Relaxed crystal structures

K2BeGeS4 (C2), relaxed in r2SCAN:
{"group": "C2", "cell": {"a": 7.38, "b": 10.954, "c": 5.578, "beta": 116.41}, "sites": [["Ge", "2a", 0, 0.997, 0], ["Be", "2b", 0, 0.006, 0.5], ["K", "2a", 0, 0.3631, 0], ["K", "2b", 0, 0.64, 0.5], ["S", "4c", 0.1817, 0.1081, 0.857], ["S", "4c", 0.1823, 0.8962, 0.3729]]}

K3Na2AlGe2S8 (P1), relaxed in r2SCAN:
{"group": "P1", "cell": {"a": 7.04, "b": 6.964, "c": 11.866, "alpha": 100.16, "beta": 120.22, "gamma": 105.96}, "sites": [["Al", "1a", 0, 0, 0], ["Ge", "1a", 0.0083, 0.0228, 0.2547], ["Na", "1a", -0.1453, 0.1458, 0.4613], ["Ge", "1a", -0.0346, 0.1144, 0.7591], ["K", "1a", 0.6513, 0.3749, 0.0671], ["Na", "1a", 0.5157, 0.3864, 0.627], ["K", "1a", 0.3942, 0.6333, 0.2879], ["K", "1a", 0.2808, 0.8023, 0.666], ["S", "1a", 0.2999, 0.0371, 0.2159], ["S", "1a", 0.6937, 0.8951, 0.0227], ["S", "1a", 0.0997, 0.355, 0.37], ["S", "1a", 0.92, 0.7956, 0.3429], ["S", "1a", 0.2602, 0.2547, 0.7413], ["S", "1a", 0.6081, 1.0392, 0.5756], ["S", "1a", 0.0554, 0.3155, 0.9656], ["S", "1a", 0.9493, 0.805, 0.8051]]}

K3Li2AlGe2S8 (P1), relaxed in r2SCAN:
{"group": "P1", "cell": {"a": 6.869, "b": 7.056, "c": 11.431, "alpha": 98.08, "beta": 106.88, "gamma": 121.14}, "sites": [["Al", "1a", 0, 0, 0], ["Ge", "1a", 0.1415, 0.0116, 0.2752], ["Li", "1a", 1.1014, 0.0354, 0.5172], ["Ge", "1a", 1.0229, 0.0652, 0.7536], ["K", "1a", 0.7069, 0.374, 0.0333], ["Li", "1a", 0.6406, 0.322, 0.6524], ["K", "1a", 0.4545, 0.6691, 0.2739], ["K", "1a", 0.2429, 0.6143, 0.5796], ["S", "1a", 0.2812, -0.0454, 0.1278], ["S", "1a", 0.8371, 1.0257, 0.1397], ["S", "1a", 0.406, 0.3357, 0.4475], ["S", "1a", 0.9677, 0.7046, 0.333], ["S", "1a", 0.3312, 0.0671, 0.7332], ["S", "1a", 0.813, 0.1023, 0.5849], ["S", "1a", 0.163, 0.3301, 0.9475], ["S", "1a", 0.7727, 0.7343, 0.7926]]}

K3Na2AlGe2S8 (P1), relaxed in r2SCAN:
{"group": "P1", "cell": {"a": 6.582, "b": 7.261, "c": 11.736, "alpha": 106.29, "beta": 102.93, "gamma": 120.46}, "sites": [["Al", "1a", 0, 0, 0], ["Ge", "1a", 0.2372, 0.0489, 0.267], ["Na", "1a", 0.4492, 0.1731, 0.588], ["Ge", "1a", 0.9963, 0.0151, 0.7513], ["K", "1a", 0.7335, 0.3635, 0.024], ["Na", "1a", 0.2074, 0.6112, 0.8295], ["K", "1a", 0.5653, 0.7216, 0.2944], ["K", "1a", 0.1418, 0.5025, 0.4876], ["S", "1a", 0.2848, 0.9322, 0.078], ["S", "1a", 0.904, 0.0641, 0.1718], ["S", "1a", 0.5673, 0.3984, 0.4291], ["S", "1a", 0.0902, 0.7616, 0.3214], ["S", "1a", 0.2753, 0.9446, 0.7359], ["S", "1a", 0.8646, 0.1209, 0.6135], ["S", "1a", 0.1885, 0.3231, 0.9618], ["S", "1a", 0.6912, 0.7203, 0.7888]]}

K2Ge2S5·H2O (P1), relaxed in r2SCAN:
{"group": "P1", "cell": {"a": 8.895, "b": 9.195, "c": 9.413, "alpha": 101.68, "beta": 104.39, "gamma": 120.12}, "sites": [["Ge", "1a", 0.26, 0.226, 0.241], ["Ge", "1a", 1.0382, 0.0594, 0.8022], ["Ge", "1a", 0.755, -0.0141, 0.0399], ["Ge", "1a", 0.9645, 0.7415, 0.9951], ["S", "1a", 0.5221, 0.4441, 0.4392], ["S", "1a", 1.0779, 0.1288, 0.6069], ["S", "1a", 0.5138, -0.0332, 0.0613], ["S", "1a", 0.9364, 0.4923, 0.9729], ["S", "1a", 0.2965, 0.2874, 0.0272], ["S", "1a", 0.7041, 0.7143, 0.0117], ["S", "1a", 0.0115, 0.2228, 0.2578], ["S", "1a", 1.0017, 0.7957, 0.7812], ["S", "1a", 0.2102, 0.9596, 0.2283], ["S", "1a", 0.78, 0.0385, 0.8206], ["K", "1a", 0.5226, 0.2024, 0.6461], ["K", "1a", 0.3699, 0.6836, 0.2651], ["K", "1a", 0.2111, 0.5479, 0.7758], ["K", "1a", 0.7338, 0.4087, 0.2112], ["O", "1a", 0.3678, 0.6655, 0.5675], ["O", "1a", 0.6562, 0.0617, 0.4519], ["H", "1a", 0.4016, 0.5812, 0.5357], ["H", "1a", 0.4924, 0.7778, 0.6408], ["H", "1a", 0.6367, 0.0607, 0.3448], ["H", "1a", 0.7795, 0.08, 0.4943]]}

K2NaAlGeS5 (P1), relaxed in r2SCAN:
{"group": "P1", "cell": {"a": 8.905, "b": 9.363, "c": 9.63, "alpha": 108.21, "beta": 102.6, "gamma": 118.95}, "sites": [["Al", "1a", 0.265, 0.231, 0.246], ["Ge", "1a", 1.1304, -0.1428, 0.8603], ["Al", "1a", 0.9181, 0.1105, -0.1219], ["Ge", "1a", 0.7969, 0.7896, 1.0443], ["S", "1a", 0.5046, 0.4469, 0.4871], ["S", "1a", 1.0411, -0.0136, 0.7396], ["S", "1a", 0.6817, -0.1026, -0.0863], ["S", "1a", 0.9125, 0.6533, 0.9109], ["S", "1a", 0.1445, 0.35, 0.1266], ["S", "1a", 0.5633, 0.5625, 0.0477], ["S", "1a", 0.0391, 0.0129, 0.2895], ["S", "1a", 1.1647, 0.677, 0.6833], ["S", "1a", 0.3792, 1.0873, 0.1055], ["S", "1a", 0.7633, 0.1317, 0.6824], ["K", "1a", 0.5537, 0.2102, 0.8777], ["K", "1a", 0.3342, 0.7229, 0.0971], ["K", "1a", 0.2111, 0.3416, 0.6628], ["K", "1a", 0.8357, 0.6641, 0.3855], ["Na", "1a", 0.4855, 0.7432, 0.5789], ["Na", "1a", 0.7605, 0.3772, 0.5918]]}

K3Na2AlGe2S8 (P-1), relaxed in r2SCAN:
{"group": "P-1", "cell": {"a": 6.642, "b": 7.131, "c": 20.337, "alpha": 89.57, "beta": 83.77, "gamma": 118.3}, "sites": [["Al", "2i", 0.8347, 0.7765, 0.2415], ["Ge", "2i", 0.7808, 0.5347, 0.3714], ["Ge", "2i", 0.0614, 0.0263, 0.1144], ["Na", "2i", 0.678, 0.2925, 0.0151], ["Na", "2i", 0.2307, 0.5587, 0.1576], ["K", "2i", 0.5571, 0.1669, 0.2312], ["K", "2i", 0.108, 0.1578, 0.3811], ["K", "2i", 0.377, 0.7372, 0.4594], ["S", "2i", 0.0691, 0.6733, 0.284], ["S", "2i", 0.5347, 0.612, 0.3212], ["S", "2i", 0.8754, 0.7126, 0.4592], ["S", "2i", 0.633, 0.1913, 0.3852], ["S", "2i", 0.3528, 0.9622, 0.0995], ["S", "2i", 0.0741, 0.2777, 0.0513], ["S", "2i", 0.0364, 0.1342, 0.2214], ["S", "2i", 0.7394, 0.6971, 0.1384]]}

K3GeBS5 (P-1), relaxed in r2SCAN:
{"group": "P-1", "cell": {"a": 6.563, "b": 7.55, "c": 14.364, "alpha": 85.42, "beta": 99.55, "gamma": 120.45}, "sites": [["Ge", "2i", 0.6781, 0.5041, 0.8307], ["B", "2i", 0.6928, 0.746, 0.6771], ["K", "2i", 0.3369, 0.0771, 0.6173], ["K", "2i", -0.0073, 0.1139, 0.8289], ["K", "2i", 0.343, 0.7314, 0.9332], ["S", "2i", 0.9092, 0.6559, 0.7132], ["S", "2i", 0.4244, 0.5925, 0.7381], ["S", "2i", 0.839, 0.6953, 0.9563], ["S", "2i", 0.5339, 0.1766, 0.8425], ["S", "2i", 0.7528, 0.9629, 0.6063]]}

K3Na2AlGe2S8 (P1), relaxed in r2SCAN:
{"group": "P1", "cell": {"a": 6.587, "b": 7.568, "c": 12.061, "alpha": 105.65, "beta": 104.78, "gamma": 121.82}, "sites": [["Al", "1a", 0, 0, 0], ["Ge", "1a", 0.2552, 0.0722, 0.2699], ["Na", "1a", 0.4094, 0.2003, 0.5805], ["Ge", "1a", 0.965, -0.0002, 0.7463], ["K", "1a", 0.7369, 0.3662, 0.0305], ["K", "1a", 0.1467, 0.5923, 0.812], ["K", "1a", 0.5427, 0.7139, 0.2923], ["Na", "1a", 0.1729, 0.6483, 0.5032], ["S", "1a", 0.2922, 0.9446, 0.0875], ["S", "1a", 0.9251, 0.0897, 0.1702], ["S", "1a", 0.6114, 0.416, 0.4363], ["S", "1a", 0.076, 0.7862, 0.3177], ["S", "1a", 0.2808, 0.9868, 0.7328], ["S", "1a", 0.759, 0.0428, 0.5987], ["S", "1a", 0.1732, 0.3053, 0.956], ["S", "1a", 0.6858, 0.704, 0.787]]}

K3Na2AlGe2S8 (C2), relaxed in r2SCAN:
{"group": "C2", "cell": {"a": 10.363, "b": 9.979, "c": 8.58, "beta": 98.72}, "sites": [["K", "2a", 0, 0, 0], ["K", "4c", 0.2431, 0.2186, 0.2604], ["Na", "2b", 0, 0.0216, 0.5], ["Na", "2b", 0, 0.3948, 0.5], ["Al", "2a", 0, 0.6113, 0], ["Ge", "4c", 0.2376, 0.614, 0.2547], ["S", "4c", 0.0514, 0.7401, 0.2193], ["S", "4c", 0.0755, 0.2123, 0.7478], ["S", "4c", 0.1885, 0.4941, 0.0274], ["S", "4c", 0.2395, 0.4877, 0.4633]]}
